Relaxed surfaces of Cd2NiRh3 (R-3m)

Miller indices refer to the conventional cell with roughly a = 5.2 Å, c = 12.0 Å. A slab's termination, or an adsorbate's site, needn't be the most stable one. Unless it was free, the lattice is the bulk crystal's, which may come from another functional.

A (02-21) slab with H added as an adsorbate (32 Cd, 1 H, 16 Ni and 48 Rh atoms), relaxed in r2SCAN with the first 50 atoms held:
97
Lattice="10.3882 0 0 0 16.15 0 0 0 23.22" pbc="T T F"
Ni 0 0.007 6.231
Ni 5.194 0.007 6.231
Cd 0 4.351 6.987
Cd 5.194 4.351 6.987
Rh 2.597 6.082 7.038
Rh 7.791 6.082 7.038
Cd 2.597 12.348 6.951
Cd 7.791 12.348 6.951
Rh 0 13.941 6.956
Rh 5.194 13.941 6.956
Rh 1.303 1.807 7.1
Rh 3.891 1.807 7.1
Rh 6.497 1.807 7.1
Rh 9.085 1.807 7.1
Rh 1.337 9.765 7.152
Rh 3.857 9.765 7.152
Rh 6.531 9.765 7.152
Rh 9.051 9.765 7.152
Cd 2.597 15.371 7.219
Cd 7.791 15.371 7.219
Cd 0 7.293 7.416
Cd 5.194 7.293 7.416
Ni 2.597 3.781 7.857
Ni 7.791 3.781 7.857
Ni 0 11.647 7.959
Ni 5.194 11.647 7.959
Cd 2.597 8.022 9.05
Cd 7.791 8.022 9.05
Cd 0 16.093 8.967
Cd 5.194 16.093 8.967
Rh 1.251 13.511 9.201
Rh 3.943 13.511 9.201
Rh 6.445 13.511 9.201
Rh 9.137 13.511 9.201
Rh 2.597 1.455 9.289
Rh 7.791 1.455 9.289
Rh 1.347 5.445 9.285
Rh 3.847 5.445 9.285
Rh 6.542 5.445 9.285
Rh 9.041 5.445 9.285
Rh 0 9.485 9.365
Rh 5.194 9.485 9.365
Cd 0 2.836 9.563
Cd 5.194 2.836 9.563
Cd 2.597 10.893 9.585
Cd 7.791 10.893 9.585
Ni 2.597 15.339 10.257
Ni 7.791 15.339 10.257
Ni 0 7.216 10.463
Ni 5.194 7.216 10.463
Cd 5.205 11.658 11.127
Cd 10.377 11.658 11.128
Cd 2.598 3.57 11.158
Cd 7.791 3.571 11.159
Rh 1.248 0.962 11.433
Rh 3.946 0.962 11.433
Rh 6.446 0.967 11.434
Rh 9.136 0.967 11.433
Rh 0 4.951 11.432
Rh 5.194 4.951 11.432
Rh 2.597 13.067 11.376
Rh 7.791 13.067 11.353
Rh 1.347 9.048 11.518
Rh 3.847 9.048 11.518
Rh 6.542 9.036 11.515
Rh 9.04 9.036 11.515
Cd 5.215 14.54 11.661
Cd 10.367 14.54 11.662
Cd 2.597 6.462 11.753
Cd 7.791 6.457 11.754
Ni 2.597 10.903 12.759
Ni 7.791 10.909 12.758
Ni 0 2.623 12.872
Ni 5.194 2.622 12.874
Cd 2.597 15.278 13.267
Cd 7.791 15.264 13.306
Cd 0 7.18 13.496
Cd 5.194 7.18 13.497
Rh 1.295 4.596 13.62
Rh 3.899 4.596 13.62
Rh 6.489 4.598 13.621
Rh 9.093 4.598 13.621
Rh 1.246 12.803 13.577
Rh 3.949 12.803 13.575
Rh 6.457 12.782 13.57
Rh 9.125 12.782 13.571
Rh 5.202 0.322 13.682
Rh 10.38 0.324 13.682
Cd 2.597 2.055 13.734
Cd 7.791 2.053 13.738
Rh 2.596 8.603 13.764
Rh 7.792 8.612 13.766
Cd 5.197 10.199 13.762
Cd 10.386 10.199 13.762
Ni 2.597 6.392 14.497
Ni 7.791 6.399 14.495
H 2.598 12.79 14.664

A (02-21) slab with H added as an adsorbate (32 Cd, 1 H, 16 Ni and 48 Rh atoms), relaxed in r2SCAN with the first 50 atoms held:
97
Lattice="10.3882 0 0 0 16.15 0 0 0 23.22" pbc="T T F"
Ni 0 0.007 6.231
Ni 5.194 0.007 6.231
Cd 0 4.351 6.987
Cd 5.194 4.351 6.987
Rh 2.597 6.082 7.038
Rh 7.791 6.082 7.038
Cd 2.597 12.348 6.951
Cd 7.791 12.348 6.951
Rh 0 13.941 6.956
Rh 5.194 13.941 6.956
Rh 1.303 1.807 7.1
Rh 3.891 1.807 7.1
Rh 6.497 1.807 7.1
Rh 9.085 1.807 7.1
Rh 1.337 9.765 7.152
Rh 3.857 9.765 7.152
Rh 6.531 9.765 7.152
Rh 9.051 9.765 7.152
Cd 2.597 15.371 7.219
Cd 7.791 15.371 7.219
Cd 0 7.293 7.416
Cd 5.194 7.293 7.416
Ni 2.597 3.781 7.857
Ni 7.791 3.781 7.857
Ni 0 11.647 7.959
Ni 5.194 11.647 7.959
Cd 2.597 8.022 9.05
Cd 7.791 8.022 9.05
Cd 0 16.093 8.967
Cd 5.194 16.093 8.967
Rh 1.251 13.511 9.201
Rh 3.943 13.511 9.201
Rh 6.445 13.511 9.201
Rh 9.137 13.511 9.201
Rh 2.597 1.455 9.289
Rh 7.791 1.455 9.289
Rh 1.347 5.445 9.285
Rh 3.847 5.445 9.285
Rh 6.542 5.445 9.285
Rh 9.041 5.445 9.285
Rh 0 9.485 9.365
Rh 5.194 9.485 9.365
Cd 0 2.836 9.563
Cd 5.194 2.836 9.563
Cd 2.597 10.893 9.585
Cd 7.791 10.893 9.585
Ni 2.597 15.339 10.257
Ni 7.791 15.339 10.257
Ni 0 7.216 10.463
Ni 5.194 7.216 10.463
Cd 0 11.662 11.138
Cd 5.194 11.662 11.138
Cd 2.598 3.575 11.175
Cd 7.791 3.564 11.156
Rh 1.249 0.968 11.435
Rh 3.945 0.968 11.436
Rh 6.445 0.955 11.432
Rh 9.137 0.954 11.433
Rh 5.199 4.951 11.433
Rh 10.384 4.951 11.433
Rh 2.597 13.075 11.35
Rh 7.791 13.066 11.352
Rh 1.349 9.038 11.522
Rh 3.846 9.039 11.522
Rh 6.541 9.045 11.516
Rh 9.041 9.046 11.515
Cd 0.001 14.533 11.67
Cd 5.193 14.533 11.67
Cd 2.598 6.449 11.768
Cd 7.792 6.468 11.751
Ni 2.596 10.922 12.734
Ni 7.79 10.906 12.771
Ni 5.21 2.609 12.881
Ni 10.369 2.609 12.88
Cd 2.597 15.268 13.301
Cd 7.791 15.261 13.302
Cd 0.005 7.186 13.49
Cd 5.191 7.185 13.49
Rh 6.498 4.601 13.607
Rh 9.084 4.602 13.607
Rh 1.265 12.794 13.57
Rh 3.928 12.793 13.57
Rh 6.456 12.79 13.57
Rh 9.125 12.789 13.57
Rh 5.197 0.316 13.685
Rh 10.385 0.317 13.685
Cd 2.596 2.05 13.739
Cd 7.79 2.046 13.733
Rh 1.259 4.567 13.669
Rh 3.934 4.569 13.669
Rh 2.598 8.647 13.779
Rh 7.791 8.611 13.765
Cd 5.195 10.21 13.767
Cd 10.387 10.21 13.766
Ni 2.595 6.426 14.47
Ni 7.79 6.401 14.502
H 2.596 4.754 14.913

A (02-21) slab with H added as an adsorbate (32 Cd, 1 H, 16 Ni and 48 Rh atoms), relaxed in r2SCAN with the first 50 atoms held:
97
Lattice="10.3882 0 0 0 16.15 0 0 0 23.22" pbc="T T F"
Ni 0 0.007 6.231
Ni 5.194 0.007 6.231
Cd 0 4.351 6.987
Cd 5.194 4.351 6.987
Rh 2.597 6.082 7.038
Rh 7.791 6.082 7.038
Cd 2.597 12.348 6.951
Cd 7.791 12.348 6.951
Rh 0 13.941 6.956
Rh 5.194 13.941 6.956
Rh 1.303 1.807 7.1
Rh 3.891 1.807 7.1
Rh 6.497 1.807 7.1
Rh 9.085 1.807 7.1
Rh 1.337 9.765 7.152
Rh 3.857 9.765 7.152
Rh 6.531 9.765 7.152
Rh 9.051 9.765 7.152
Cd 2.597 15.371 7.219
Cd 7.791 15.371 7.219
Cd 0 7.293 7.416
Cd 5.194 7.293 7.416
Ni 2.597 3.781 7.857
Ni 7.791 3.781 7.857
Ni 0 11.647 7.959
Ni 5.194 11.647 7.959
Cd 2.597 8.022 9.05
Cd 7.791 8.022 9.05
Cd 0 16.093 8.967
Cd 5.194 16.093 8.967
Rh 1.251 13.511 9.201
Rh 3.943 13.511 9.201
Rh 6.445 13.511 9.201
Rh 9.137 13.511 9.201
Rh 2.597 1.455 9.289
Rh 7.791 1.455 9.289
Rh 1.347 5.445 9.285
Rh 3.847 5.445 9.285
Rh 6.542 5.445 9.285
Rh 9.041 5.445 9.285
Rh 0 9.485 9.365
Rh 5.194 9.485 9.365
Cd 0 2.836 9.563
Cd 5.194 2.836 9.563
Cd 2.597 10.893 9.585
Cd 7.791 10.893 9.585
Ni 2.597 15.339 10.257
Ni 7.791 15.339 10.257
Ni 0 7.216 10.463
Ni 5.194 7.216 10.463
Cd 0.006 11.664 11.137
Cd 5.2 11.66 11.137
Cd 2.603 3.57 11.168
Cd 7.781 3.583 11.156
Rh 7.801 13.068 11.348
Rh 1.256 0.976 11.421
Rh 6.434 0.968 11.421
Rh 5.193 4.948 11.434
Rh 10.386 4.947 11.427
Rh 2.599 13.063 11.352
Rh 3.931 0.945 11.481
Rh 9.131 0.983 11.457
Rh 1.35 9.04 11.517
Rh 3.849 9.042 11.516
Rh 6.543 9.044 11.516
Rh 9.042 9.044 11.518
Cd 0.022 14.545 11.676
Cd 5.207 14.527 11.659
Cd 2.598 6.463 11.753
Cd 7.791 6.466 11.755
Ni 10.387 2.659 12.845
Ni 2.605 10.906 12.762
Ni 7.792 10.912 12.764
Ni 5.184 2.614 12.894
Cd 2.651 15.238 13.312
Cd 7.848 15.27 13.268
Cd 5.192 7.188 13.495
Cd 10.384 7.196 13.496
Rh 1.288 4.633 13.618
Rh 3.896 4.599 13.629
Rh 6.481 4.606 13.625
Rh 9.087 4.613 13.622
Rh 1.281 12.786 13.575
Rh 3.956 12.776 13.567
Rh 6.478 12.812 13.572
Rh 9.143 12.782 13.561
Rh 5.273 0.296 13.681
Rh 0.178 0.376 13.74
Cd 7.784 2.076 13.723
Cd 2.592 2.079 13.771
Rh 2.601 8.62 13.769
Rh 7.788 8.62 13.77
Cd 0.007 10.207 13.766
Cd 5.207 10.209 13.765
Ni 2.607 6.409 14.5
Ni 7.784 6.408 14.499
H 1.209 0.81 14.89

A (02-21) slab with CO added as an adsorbate (1 C, 32 Cd, 16 Ni, 1 O and 48 Rh atoms), relaxed in r2SCAN with the first 50 atoms held:
98
Lattice="10.3882 0 0 0 16.15 0 0 0 23.22" pbc="T T F"
Ni 0 0.007 6.231
Ni 5.194 0.007 6.231
Cd 0 4.351 6.987
Cd 5.194 4.351 6.987
Rh 2.597 6.082 7.038
Rh 7.791 6.082 7.038
Cd 2.597 12.348 6.951
Cd 7.791 12.348 6.951
Rh 0 13.941 6.956
Rh 5.194 13.941 6.956
Rh 1.303 1.807 7.1
Rh 3.891 1.807 7.1
Rh 6.497 1.807 7.1
Rh 9.085 1.807 7.1
Rh 1.337 9.765 7.152
Rh 3.857 9.765 7.152
Rh 6.531 9.765 7.152
Rh 9.051 9.765 7.152
Cd 2.597 15.371 7.219
Cd 7.791 15.371 7.219
Cd 0 7.293 7.416
Cd 5.194 7.293 7.416
Ni 2.597 3.781 7.857
Ni 7.791 3.781 7.857
Ni 0 11.647 7.959
Ni 5.194 11.647 7.959
Cd 2.597 8.022 9.05
Cd 7.791 8.022 9.05
Cd 0 16.093 8.967
Cd 5.194 16.093 8.967
Rh 1.251 13.511 9.201
Rh 3.943 13.511 9.201
Rh 6.445 13.511 9.201
Rh 9.137 13.511 9.201
Rh 2.597 1.455 9.289
Rh 7.791 1.455 9.289
Rh 1.347 5.445 9.285
Rh 3.847 5.445 9.285
Rh 6.542 5.445 9.285
Rh 9.041 5.445 9.285
Rh 0 9.485 9.365
Rh 5.194 9.485 9.365
Cd 0 2.836 9.563
Cd 5.194 2.836 9.563
Cd 2.597 10.893 9.585
Cd 7.791 10.893 9.585
Ni 2.597 15.339 10.257
Ni 7.791 15.339 10.257
Ni 0 7.216 10.463
Ni 5.194 7.216 10.463
Cd 5.207 11.655 11.121
Cd 10.375 11.655 11.121
Cd 2.597 3.572 11.156
Cd 7.791 3.572 11.158
Rh 7.791 13.064 11.342
Rh 1.246 0.964 11.428
Rh 3.948 0.964 11.429
Rh 6.446 0.97 11.433
Rh 9.135 0.969 11.432
Rh 0.002 4.952 11.433
Rh 5.193 4.952 11.432
Rh 2.597 13.073 11.39
Rh 6.544 9.03 11.515
Rh 9.039 9.03 11.515
Rh 1.344 9.056 11.521
Rh 3.851 9.056 11.521
Cd 5.223 14.542 11.657
Cd 10.359 14.542 11.658
Cd 2.597 6.465 11.751
Cd 7.791 6.454 11.755
Ni 2.597 10.902 12.724
Ni 7.791 10.909 12.746
Ni 5.194 2.617 12.879
Ni 10.387 2.62 12.874
Cd 2.596 15.293 13.229
Cd 7.791 15.264 13.299
Cd 0.001 7.175 13.499
Cd 5.193 7.175 13.499
Rh 1.295 4.593 13.62
Rh 3.899 4.593 13.619
Rh 6.489 4.594 13.621
Rh 9.093 4.595 13.621
Rh 1.239 12.796 13.644
Rh 3.956 12.797 13.642
Rh 6.458 12.779 13.567
Rh 9.126 12.778 13.566
Rh 5.203 0.314 13.68
Rh 10.38 0.318 13.68
Cd 2.595 2.056 13.733
Cd 7.791 2.052 13.739
Rh 2.597 8.599 13.76
Rh 7.791 8.608 13.766
Cd 5.207 10.188 13.765
Cd 10.375 10.188 13.766
Ni 2.598 6.389 14.497
Ni 7.79 6.394 14.498
C 2.598 12.69 15.053
O 2.6 12.602 16.224

A (02-21) slab with CO added as an adsorbate (1 C, 32 Cd, 16 Ni, 1 O and 48 Rh atoms), relaxed in r2SCAN with the first 50 atoms held:
98
Lattice="10.3882 0 0 0 16.15 0 0 0 23.22" pbc="T T F"
Ni 0 0.007 6.231
Ni 5.194 0.007 6.231
Cd 0 4.351 6.987
Cd 5.194 4.351 6.987
Rh 2.597 6.082 7.038
Rh 7.791 6.082 7.038
Cd 2.597 12.348 6.951
Cd 7.791 12.348 6.951
Rh 0 13.941 6.956
Rh 5.194 13.941 6.956
Rh 1.303 1.807 7.1
Rh 3.891 1.807 7.1
Rh 6.497 1.807 7.1
Rh 9.085 1.807 7.1
Rh 1.337 9.765 7.152
Rh 3.857 9.765 7.152
Rh 6.531 9.765 7.152
Rh 9.051 9.765 7.152
Cd 2.597 15.371 7.219
Cd 7.791 15.371 7.219
Cd 0 7.293 7.416
Cd 5.194 7.293 7.416
Ni 2.597 3.781 7.857
Ni 7.791 3.781 7.857
Ni 0 11.647 7.959
Ni 5.194 11.647 7.959
Cd 2.597 8.022 9.05
Cd 7.791 8.022 9.05
Cd 0 16.093 8.967
Cd 5.194 16.093 8.967
Rh 1.251 13.511 9.201
Rh 3.943 13.511 9.201
Rh 6.445 13.511 9.201
Rh 9.137 13.511 9.201
Rh 2.597 1.455 9.289
Rh 7.791 1.455 9.289
Rh 1.347 5.445 9.285
Rh 3.847 5.445 9.285
Rh 6.542 5.445 9.285
Rh 9.041 5.445 9.285
Rh 0 9.485 9.365
Rh 5.194 9.485 9.365
Cd 0 2.836 9.563
Cd 5.194 2.836 9.563
Cd 2.597 10.893 9.585
Cd 7.791 10.893 9.585
Ni 2.597 15.339 10.257
Ni 7.791 15.339 10.257
Ni 0 7.216 10.463
Ni 5.194 7.216 10.463
Cd 5.204 11.669 11.136
Cd 10.379 11.669 11.136
Cd 2.597 3.571 11.165
Cd 7.791 3.575 11.16
Rh 2.597 13.101 11.349
Rh 1.251 0.96 11.433
Rh 3.943 0.96 11.433
Rh 6.45 0.96 11.436
Rh 9.133 0.96 11.436
Rh 0.013 4.945 11.434
Rh 5.181 4.945 11.434
Rh 7.791 13.069 11.354
Rh 1.33 9.05 11.536
Rh 3.864 9.049 11.536
Rh 6.539 9.033 11.532
Rh 9.043 9.034 11.532
Cd 2.597 6.473 11.734
Cd -0.001 14.539 11.683
Cd 5.195 14.539 11.682
Cd 7.792 6.454 11.756
Ni 2.598 10.936 12.594
Ni 5.204 2.642 12.824
Ni 10.379 2.643 12.822
Ni 7.791 10.911 12.774
Cd 2.597 15.268 13.306
Cd 7.791 15.274 13.308
Cd 0.005 7.185 13.463
Cd 5.19 7.184 13.462
Rh 1.306 4.589 13.64
Rh 3.889 4.587 13.639
Rh 6.48 4.616 13.631
Rh 9.103 4.616 13.631
Rh 1.274 12.778 13.569
Rh 3.92 12.78 13.569
Rh 6.456 12.796 13.573
Rh 9.126 12.796 13.573
Rh 0.002 0.354 13.685
Rh 5.192 0.352 13.685
Cd 2.597 2.047 13.734
Cd 7.792 2.073 13.732
Rh 7.791 8.615 13.775
Cd 5.207 10.23 13.778
Cd 10.375 10.23 13.778
Rh 2.597 8.867 13.933
Ni 2.598 6.494 14.419
Ni 7.791 6.407 14.508
C 2.597 7.889 15.65
O 2.596 8.087 16.802

A (02-21) slab with CO added as an adsorbate (1 C, 32 Cd, 16 Ni, 1 O and 48 Rh atoms), relaxed in r2SCAN with the first 50 atoms held:
98
Lattice="10.3882 0 0 0 16.15 0 0 0 23.22" pbc="T T F"
Ni 0 0.007 6.231
Ni 5.194 0.007 6.231
Cd 0 4.351 6.987
Cd 5.194 4.351 6.987
Rh 2.597 6.082 7.038
Rh 7.791 6.082 7.038
Cd 2.597 12.348 6.951
Cd 7.791 12.348 6.951
Rh 0 13.941 6.956
Rh 5.194 13.941 6.956
Rh 1.303 1.807 7.1
Rh 3.891 1.807 7.1
Rh 6.497 1.807 7.1
Rh 9.085 1.807 7.1
Rh 1.337 9.765 7.152
Rh 3.857 9.765 7.152
Rh 6.531 9.765 7.152
Rh 9.051 9.765 7.152
Cd 2.597 15.371 7.219
Cd 7.791 15.371 7.219
Cd 0 7.293 7.416
Cd 5.194 7.293 7.416
Ni 2.597 3.781 7.857
Ni 7.791 3.781 7.857
Ni 0 11.647 7.959
Ni 5.194 11.647 7.959
Cd 2.597 8.022 9.05
Cd 7.791 8.022 9.05
Cd 0 16.093 8.967
Cd 5.194 16.093 8.967
Rh 1.251 13.511 9.201
Rh 3.943 13.511 9.201
Rh 6.445 13.511 9.201
Rh 9.137 13.511 9.201
Rh 2.597 1.455 9.289
Rh 7.791 1.455 9.289
Rh 1.347 5.445 9.285
Rh 3.847 5.445 9.285
Rh 6.542 5.445 9.285
Rh 9.041 5.445 9.285
Rh 0 9.485 9.365
Rh 5.194 9.485 9.365
Cd 0 2.836 9.563
Cd 5.194 2.836 9.563
Cd 2.597 10.893 9.585
Cd 7.791 10.893 9.585
Ni 2.597 15.339 10.257
Ni 7.791 15.339 10.257
Ni 0 7.216 10.463
Ni 5.194 7.216 10.463
Cd 0.001 11.663 11.138
Cd 5.194 11.663 11.136
Cd 2.609 3.579 11.158
Cd 7.78 3.579 11.159
Rh 1.263 0.979 11.447
Rh 0 4.928 11.428
Rh 5.194 4.953 11.436
Rh 2.595 13.07 11.351
Rh 7.793 13.07 11.351
Rh 3.937 0.957 11.46
Rh 6.452 0.964 11.453
Rh 9.129 0.971 11.453
Rh 1.348 9.042 11.518
Rh 3.847 9.048 11.518
Rh 6.542 9.046 11.518
Rh 9.041 9.044 11.518
Cd 0.002 14.542 11.646
Cd 5.197 14.534 11.669
Cd 2.597 6.466 11.755
Cd 7.793 6.466 11.754
Ni 2.592 10.916 12.766
Ni 7.8 10.916 12.766
Ni 0.004 2.638 12.898
Ni 5.197 2.622 12.888
Cd 2.595 15.264 13.319
Cd 7.797 15.264 13.315
Cd 0.001 7.194 13.491
Cd 5.195 7.192 13.5
Rh 1.297 4.618 13.623
Rh 3.903 4.606 13.629
Rh 6.488 4.606 13.629
Rh 9.094 4.618 13.622
Rh 1.263 12.8 13.571
Rh 3.933 12.794 13.568
Rh 6.457 12.794 13.568
Rh 9.129 12.8 13.568
Rh 5.199 0.312 13.693
Cd 2.592 2.078 13.737
Cd 7.802 2.077 13.737
Rh 0.006 0.271 13.768
Rh 2.6 8.626 13.771
Rh 7.789 8.626 13.771
Cd 0.002 10.216 13.765
Cd 5.196 10.212 13.766
Ni 2.603 6.413 14.495
Ni 7.788 6.414 14.495
C 0.035 0.057 15.598
O 0.051 16.094 16.744

A (0001) slab (12 Cd, 6 Ni and 18 Rh atoms), relaxed in r2SCAN:
36
Lattice="5.1941 0 0 0 8.9964 0 0 0 26.2819" pbc="T T F"
Ni 0 8.864 7.288
Cd 2.597 1.503 7.859
Cd 0 6.074 7.946
Rh 0 1.596 8.946
Rh 2.597 6.049 9.123
Rh 1.321 3.809 9.176
Rh 3.873 3.809 9.176
Rh 1.306 8.317 9.236
Rh 3.888 8.317 9.236
Cd 2.597 1.535 10.688
Cd 0 6.038 10.757
Ni 0 3.065 11.087
Ni 2.597 7.438 11.156
Cd 0 0.041 11.666
Cd 2.597 4.532 11.663
Rh 2.597 0 13.141
Rh 1.301 2.251 13.081
Rh 3.893 2.251 13.081
Rh 0 4.498 13.141
Rh 1.301 6.745 13.201
Rh 3.893 6.745 13.201
Cd 2.597 4.464 14.619
Cd 0 8.955 14.616
Ni 2.597 1.558 15.126
Ni 0 5.931 15.195
Cd 0 2.959 15.524
Cd 2.597 7.461 15.593
Rh 1.306 0.68 17.046
Rh 3.888 0.68 17.046
Rh 1.321 5.187 17.105
Rh 3.873 5.187 17.105
Rh 2.597 2.947 17.159
Rh 0 7.4 17.336
Cd 0 2.923 18.336
Cd 2.597 7.494 18.423
Ni 0 0.132 18.994

A (0001) slab with H added as an adsorbate (24 Cd, 1 H, 12 Ni and 36 Rh atoms), relaxed in r2SCAN with the first 42 atoms held:
73
Lattice="5.1941 8.9964 0 -5.1941 8.9964 0 0 0 26.2819" pbc="T T F"
Ni 0 8.864 6.038
Ni 0 17.861 6.038
Cd -2.597 10.499 6.609
Cd 2.597 10.499 6.609
Cd 0 6.074 6.696
Cd 0 15.07 6.696
Rh 0 1.596 7.696
Rh 0 10.592 7.696
Rh -1.321 3.809 7.926
Rh 1.321 3.809 7.926
Rh -2.597 6.049 7.873
Rh 2.597 6.049 7.873
Rh -1.321 12.806 7.926
Rh 1.321 12.806 7.926
Rh -3.888 8.317 7.986
Rh -1.306 8.317 7.986
Rh 1.306 8.317 7.986
Rh 3.888 8.317 7.986
Cd -2.597 10.531 9.438
Cd 2.597 10.531 9.438
Cd 0 6.038 9.507
Cd 0 15.034 9.507
Ni 0 3.065 9.837
Ni 0 12.062 9.837
Ni -2.597 7.438 9.906
Ni 2.597 7.438 9.906
Cd 0 0.041 10.416
Cd -2.597 4.532 10.413
Cd 2.597 4.532 10.413
Cd 0 9.037 10.416
Rh -3.893 11.248 11.831
Rh -1.301 11.248 11.831
Rh 1.301 11.248 11.831
Rh 3.893 11.248 11.831
Rh 0 4.498 11.891
Rh -2.597 8.996 11.891
Rh 2.597 8.996 11.891
Rh 0 13.495 11.891
Rh -3.893 6.745 11.951
Rh -1.301 6.745 11.951
Rh 1.301 6.745 11.951
Rh 3.893 6.745 11.951
Cd 0 8.968 13.357
Cd -2.598 13.462 13.362
Cd 2.598 13.462 13.362
Cd 0 17.959 13.363
Ni -2.593 10.552 13.869
Ni 2.593 10.552 13.869
Ni 0 14.923 13.933
Ni 0 5.942 13.957
Cd 0 2.968 14.272
Cd -2.576 7.468 14.34
Cd 2.576 7.468 14.34
Cd 0 11.945 14.288
Rh -1.302 9.647 15.798
Rh 1.302 9.647 15.798
Rh -3.885 9.689 15.8
Rh 3.885 9.689 15.8
Rh -1.327 14.195 15.833
Rh 1.327 14.195 15.833
Rh -1.322 5.215 15.867
Rh 1.322 5.215 15.867
Rh -2.59 11.948 15.879
Rh 2.59 11.948 15.879
Rh 0 16.412 16.012
Rh 0 7.38 16.452
Cd 0 2.934 17.07
Cd 0 12.03 17.113
Cd -2.683 7.482 17.17
Cd 2.683 7.482 17.17
Ni 0 0.097 17.733
Ni 0 9.487 17.798
H 0 7.835 18.047

A (0001) slab with H added as an adsorbate (24 Cd, 1 H, 12 Ni and 36 Rh atoms), relaxed in r2SCAN with the first 42 atoms held:
73
Lattice="5.1941 8.9964 0 -5.1941 8.9964 0 0 0 26.2819" pbc="T T F"
Ni 0 8.864 6.038
Ni 0 17.861 6.038
Cd -2.597 10.499 6.609
Cd 2.597 10.499 6.609
Cd 0 6.074 6.696
Cd 0 15.07 6.696
Rh 0 1.596 7.696
Rh 0 10.592 7.696
Rh -1.321 3.809 7.926
Rh 1.321 3.809 7.926
Rh -2.597 6.049 7.873
Rh 2.597 6.049 7.873
Rh -1.321 12.806 7.926
Rh 1.321 12.806 7.926
Rh -3.888 8.317 7.986
Rh -1.306 8.317 7.986
Rh 1.306 8.317 7.986
Rh 3.888 8.317 7.986
Cd -2.597 10.531 9.438
Cd 2.597 10.531 9.438
Cd 0 6.038 9.507
Cd 0 15.034 9.507
Ni 0 3.065 9.837
Ni 0 12.062 9.837
Ni -2.597 7.438 9.906
Ni 2.597 7.438 9.906
Cd 0 0.041 10.416
Cd -2.597 4.532 10.413
Cd 2.597 4.532 10.413
Cd 0 9.037 10.416
Rh -3.893 11.248 11.831
Rh -1.301 11.248 11.831
Rh 1.301 11.248 11.831
Rh 3.893 11.248 11.831
Rh 0 4.498 11.891
Rh -2.597 8.996 11.891
Rh 2.597 8.996 11.891
Rh 0 13.495 11.891
Rh -3.893 6.745 11.951
Rh -1.301 6.745 11.951
Rh 1.301 6.745 11.951
Rh 3.893 6.745 11.951
Cd -2.596 4.502 13.365
Cd 2.596 4.502 13.365
Cd 0 8.974 13.381
Cd 0 17.965 13.369
Ni -2.573 10.563 13.852
Ni 2.573 10.563 13.852
Ni 0 14.931 13.947
Ni 0 5.93 13.952
Cd 0 2.98 14.315
Cd -2.608 7.496 14.347
Cd 2.608 7.496 14.347
Cd 0 11.987 14.27
Rh -3.878 9.731 15.763
Rh -1.308 9.741 15.844
Rh 1.308 9.741 15.844
Rh 3.878 9.731 15.763
Rh -2.591 12.003 15.811
Rh 2.591 12.003 15.811
Rh -1.316 5.215 15.885
Rh 1.316 5.215 15.885
Rh -1.323 14.264 15.894
Rh 1.323 14.264 15.894
Rh 0 7.456 15.981
Rh 0 16.474 16.171
Cd 0 11.987 17.064
Cd 0 2.973 17.187
Cd -2.579 7.549 17.172
Cd 2.579 7.549 17.172
Ni 0 9.082 17.744
Ni 0 0.324 17.756
H 0 1.618 18.648

A (0001) slab with H added as an adsorbate (24 Cd, 1 H, 12 Ni and 36 Rh atoms), relaxed in r2SCAN with the first 42 atoms held:
73
Lattice="5.1941 8.9964 0 -5.1941 8.9964 0 0 0 26.2819" pbc="T T F"
Ni 0 8.864 6.038
Ni 0 17.861 6.038
Cd -2.597 10.499 6.609
Cd 2.597 10.499 6.609
Cd 0 6.074 6.696
Cd 0 15.07 6.696
Rh 0 1.596 7.696
Rh 0 10.592 7.696
Rh -1.321 3.809 7.926
Rh 1.321 3.809 7.926
Rh -2.597 6.049 7.873
Rh 2.597 6.049 7.873
Rh -1.321 12.806 7.926
Rh 1.321 12.806 7.926
Rh -3.888 8.317 7.986
Rh -1.306 8.317 7.986
Rh 1.306 8.317 7.986
Rh 3.888 8.317 7.986
Cd -2.597 10.531 9.438
Cd 2.597 10.531 9.438
Cd 0 6.038 9.507
Cd 0 15.034 9.507
Ni 0 3.065 9.837
Ni 0 12.062 9.837
Ni -2.597 7.438 9.906
Ni 2.597 7.438 9.906
Cd 0 0.041 10.416
Cd -2.597 4.532 10.413
Cd 2.597 4.532 10.413
Cd 0 9.037 10.416
Rh -3.893 11.248 11.831
Rh -1.301 11.248 11.831
Rh 1.301 11.248 11.831
Rh 3.893 11.248 11.831
Rh 0 4.498 11.891
Rh -2.597 8.996 11.891
Rh 2.597 8.996 11.891
Rh 0 13.495 11.891
Rh -3.893 6.745 11.951
Rh -1.301 6.745 11.951
Rh 1.301 6.745 11.951
Rh 3.893 6.745 11.951
Cd 0 8.97 13.371
Cd -2.594 13.481 13.36
Cd 2.594 13.481 13.36
Cd 0 17.964 13.369
Ni -2.599 10.561 13.864
Ni 2.599 10.561 13.864
Ni 0 14.927 13.937
Ni 0 5.947 13.973
Cd 0 2.984 14.266
Cd -2.585 7.484 14.34
Cd 2.585 7.484 14.34
Cd 0 11.968 14.269
Rh -3.885 9.718 15.808
Rh -1.312 9.722 15.806
Rh 1.312 9.722 15.806
Rh 3.885 9.718 15.808
Rh -2.588 11.981 15.842
Rh 2.588 11.981 15.842
Rh -1.343 5.212 15.913
Rh 1.343 5.212 15.913
Rh -1.313 14.21 15.862
Rh 1.313 14.21 15.862
Rh 0 16.434 15.999
Rh 0 7.482 16.093
H 0 5.785 16.934
Cd 0 2.911 17.065
Cd 0 11.96 17.084
Cd -2.624 7.542 17.159
Cd 2.624 7.542 17.159
Ni 0 0.094 17.733
Ni 0 9.238 17.753
